Relaxed surfaces of Zn2TiGeN4 (I-4)

Miller indices refer to the conventional cell with roughly a = 4.6 Å, c = 8.7 Å. A slab's termination, or an adsorbate's site, needn't be the most stable one. Unless it was free, the lattice is the bulk crystal's, which may come from another functional.

A (102) slab (7 Ge, 28 N, 7 Ti and 14 Zn atoms), relaxed in r2SCAN with the first 24 atoms held:
56
Lattice="4.5514 0 0 0 12.803 0 0 0 24.4804" pbc="T T F"
N 3.541 1.601 10.647
N 3.383 11.244 10.551
Ge 0 3.166 10.654
N 3.444 4.661 10.729
Zn 0 6.366 10.654
N 3.286 7.959 10.69
Zn 0 9.567 10.654
Ti 0 12.768 10.654
N 1.108 3.224 12.151
N 1.265 6.384 12.248
Zn 2.276 1.548 12.254
Ti 2.276 4.748 12.254
Ge 2.276 7.949 12.254
N 1.168 9.445 12.33
Zn 2.276 11.15 12.254
N 1.011 12.743 12.29
N 3.383 8.008 13.751
N 3.541 11.168 13.848
N 3.444 1.425 13.93
Zn 0 3.13 13.855
N 3.286 4.723 13.89
Zn 0 6.331 13.855
Ti 0 9.532 13.855
Ge 0 12.733 13.855
N 3.522 1.84 7.445
Ti 0.117 3.161 7.392
N 3.602 4.759 7.404
N 3.285 11.233 7.449
N 3.496 7.891 7.585
Zn 4.273 0.042 7.663
Zn 4.346 9.679 7.679
Ge 4.335 6.336 7.78
Zn 2.283 1.588 9.029
Zn 2.295 4.711 9.033
N 1.166 6.406 8.952
Ti 2.262 8.01 9.031
N 1.277 9.626 9.023
Ge 2.292 11.22 8.969
N 1.016 3.188 9.087
N 1.169 12.712 9.108
N 1.1 12.734 15.381
Ti 2.25 1.502 15.509
N 1.268 3.206 15.476
Ge 2.268 4.737 15.453
Zn 2.268 7.887 15.465
N 1.044 9.476 15.5
Zn 2.259 11.127 15.534
N 1.164 6.233 15.555
Zn 4.334 3.077 16.765
Ge 4.297 9.518 16.802
N 3.444 4.878 16.893
Zn 4.277 12.634 16.876
N 3.332 1.492 16.969
N 3.629 7.843 17.038
Ti 0.038 6.272 17.088
N 3.416 10.954 17.243

A (001) slab (6 Ge, 24 N, 6 Ti and 12 Zn atoms), relaxed in r2SCAN with the first 16 atoms held:
48
Lattice="4.5514 0 0 0 9.1028 0 0 0 27.0993" pbc="T T F"
Ge 0 0 11.852
Zn 2.276 2.276 11.852
Ge 0 4.551 11.852
Zn 2.276 6.827 11.852
N 3.444 1.011 12.957
N 1.108 3.541 12.957
N 3.444 5.562 12.957
N 1.108 8.092 12.957
Ti 2.276 0 14.102
Zn 0 2.276 14.102
Ti 2.276 4.551 14.102
Zn 0 6.827 14.102
N 1.265 1.168 15.248
N 3.286 3.383 15.248
N 1.265 5.719 15.248
N 3.286 7.935 15.248
Ge 2.28 2.28 7.214
Ge 2.275 6.828 7.273
Zn 0.503 4.995 7.516
Zn 4.048 8.66 7.516
N 3.357 1.256 8.387
N 1.194 3.297 8.387
N 3.464 5.779 8.48
N 1.088 7.876 8.481
Ti 0 2.276 9.544
Zn 2.208 0.019 9.613
Zn 2.344 4.533 9.613
Ti 0 6.827 9.656
N 0.982 1.142 10.743
N 3.569 3.41 10.743
N 1.048 5.632 10.755
N 3.503 8.023 10.755
Ge 2.276 2.276 16.342
Ge 2.276 6.827 16.343
Zn 0 0 16.389
Zn 0 4.551 16.389
N 3.361 1.31 17.481
N 1.191 3.241 17.481
N 3.361 5.861 17.481
N 1.191 7.793 17.481
Zn 2.276 0 18.597
Zn 2.276 4.551 18.597
Ti 0 2.276 18.674
Ti 0 6.827 18.674
N 0.354 0.532 19.52
N 4.197 4.02 19.52
N 0.354 5.083 19.52
N 4.197 8.572 19.52

A (103) slab (5 Ge, 20 N, 5 Ti and 10 Zn atoms), relaxed in r2SCAN with the first 14 atoms held:
40
Lattice="4.5514 0 0 -2.2757 8.1776 0 0 0 26.8607" pbc="T T F"
Ti 2.276 7.517 11.368
N 3.541 0.945 11.681
Ge 0 2.478 11.994
N 3.444 3.93 12.361
Zn 0 5.617 12.621
N -1.265 7.172 12.967
Zn 2.276 0.578 13.247
N 1.108 2.243 13.474
Ti 2.276 3.717 13.874
N 1.265 5.323 14.187
Ge 2.276 6.856 14.5
N 3.444 0.131 14.866
Zn 0 1.817 15.126
N 3.286 3.372 15.473
N 1.628 2.481 7.874
N 0.974 6.779 7.882
Zn 2.261 5.447 7.976
N 2.817 2.311 8.158
Zn 4.336 0.122 8.395
Ti -0.031 2.975 8.758
N -0.923 4.763 9.071
Ge 0.036 6.35 9.41
N -1.108 7.795 9.832
Zn 2.243 1.283 10.196
N 0.96 2.803 10.462
Zn 2.287 4.354 10.702
N 1.109 6.056 10.948
Zn -0.004 4.959 15.766
N -1.175 6.622 15.981
Ti 0 8.089 16.374
N 1.287 1.531 16.706
Ge 2.29 3.078 17.028
N 1.179 4.52 17.385
Zn 2.258 6.187 17.66
N 1.015 7.765 17.991
Zn -0.104 1.193 18.116
N 3.457 2.88 18.449
Ti 0.008 4.297 18.893
N -0.904 5.852 19.098
Ge -0.311 7.602 19.365
